Relaxed structures: Au(001) on LaScO3(001) (orthorhombic perovskite structure)

The metal film is strained to fit the substrate, and the learned potential PET-MAD placed it. DFT then relaxed the substrate's upper half and the film's two nearest planes, with the rest of the film rigid.

The substrate's slab alone (16 La, 48 O and 16 Sc atoms), relaxed in r2SCAN+rVV10:
80
Lattice="0 8.0714 0 -11.5515 0 0 0 0 30.0967" pbc="T T F"
O -7.838 4.114 5.5
O -2.062 4.114 5.5
O -7.838 8.003 5.502
O -2.063 8.003 5.502
O -11.281 2.022 5.806
O -5.505 2.022 5.806
La -8.867 2.023 6.149
La -3.091 2.023 6.149
La -8.854 6.058 6.321
La -3.079 6.058 6.321
Sc -6.022 0.083 6.372
Sc -0.246 0.083 6.372
Sc -6.022 3.96 6.371
Sc -0.246 3.96 6.371
O -11.402 6.058 6.531
O -5.627 6.058 6.531
O -9.921 0.295 7.516
O -4.145 0.295 7.516
O -9.921 3.757 7.514
O -4.145 3.757 7.514
O -6.885 0.357 8.128
O -1.109 0.357 8.128
O -6.886 3.684 8.126
O -1.11 3.684 8.126
O -8.427 6.056 8.607
O -2.651 6.056 8.607
La -11.298 2.021 9.157
La -5.522 2.021 9.157
Sc -8.675 4.042 9.165
Sc -2.899 4.042 9.165
La -5.967 6.056 9.18
La -0.192 6.056 9.18
Sc -8.675 8.07 9.166
Sc -2.899 8.07 9.166
O -8.848 2.02 9.693
O -3.073 2.02 9.693
O -10.371 4.453 10.339
O -4.596 4.453 10.339
O -10.371 7.654 10.339
O -4.596 7.654 10.339
O -7.475 4.5 10.844
O -1.699 4.5 10.844
O -7.476 7.611 10.845
O -1.7 7.611 10.845
O -5.98 2.019 11.5
O -0.204 2.019 11.5
Sc -5.795 4.046 12.024
Sc -0.02 4.046 12.024
La -8.857 6.056 12.012
La -3.081 6.056 12.012
Sc -5.795 8.064 12.024
Sc -0.02 8.064 12.024
La -8.422 2.02 12.051
La -2.646 2.02 12.051
O -11.313 6.055 12.599
O -5.537 6.055 12.599
O -9.79 0.365 13.073
O -4.014 0.365 13.073
O -9.79 3.674 13.074
O -4.014 3.674 13.074
O -7.053 0.292 13.664
O -1.277 0.292 13.664
O -7.054 3.746 13.662
O -1.278 3.746 13.662
O -8.521 6.055 14.688
O -2.745 6.055 14.688
Sc -8.921 0.08 14.826
Sc -3.146 0.08 14.826
Sc -8.922 3.959 14.827
Sc -3.146 3.959 14.827
La -5.974 6.056 14.879
La -0.198 6.056 14.879
La -5.985 2.02 15.023
La -0.209 2.02 15.023
O -8.398 2.02 15.383
O -2.622 2.02 15.382
O -10.74 4.107 15.689
O -4.965 4.107 15.689
O -10.74 8.003 15.69
O -4.964 8.003 15.69

The strained film alone (48 Au atoms), relaxed in r2SCAN+rVV10:
48
Lattice="0 8.0714 0 -11.5515 0 0 0 0 30.0967" pbc="T T F"
Au -8.738 0.396 17.703
Au -4.887 0.396 17.703
Au -1.037 0.396 17.703
Au -10.663 2.414 17.703
Au -6.812 2.414 17.703
Au -2.962 2.414 17.703
Au -8.738 4.432 17.703
Au -4.887 4.432 17.703
Au -1.037 4.432 17.703
Au -10.663 6.45 17.703
Au -6.812 6.45 17.703
Au -2.962 6.45 17.703
Au -10.662 0.397 19.881
Au -6.812 0.397 19.881
Au -2.961 0.397 19.881
Au -8.737 2.415 19.881
Au -4.886 2.415 19.881
Au -1.036 2.415 19.881
Au -10.662 4.433 19.881
Au -6.812 4.433 19.881
Au -2.961 4.433 19.881
Au -8.737 6.451 19.881
Au -4.886 6.451 19.881
Au -1.036 6.451 19.881
Au -8.733 0.401 22.073
Au -4.883 0.401 22.073
Au -1.032 0.401 22.073
Au -10.659 2.419 22.073
Au -6.808 2.419 22.073
Au -2.957 2.419 22.073
Au -8.733 4.437 22.073
Au -4.883 4.437 22.073
Au -1.032 4.437 22.073
Au -10.659 6.455 22.073
Au -6.808 6.455 22.073
Au -2.957 6.455 22.073
Au -10.658 0.401 24.123
Au -6.808 0.401 24.123
Au -2.957 0.401 24.123
Au -8.733 2.419 24.123
Au -4.883 2.419 24.123
Au -1.032 2.419 24.123
Au -10.658 4.437 24.123
Au -6.808 4.437 24.123
Au -2.957 4.437 24.123
Au -8.733 6.455 24.123
Au -4.883 6.455 24.123
Au -1.032 6.455 24.123
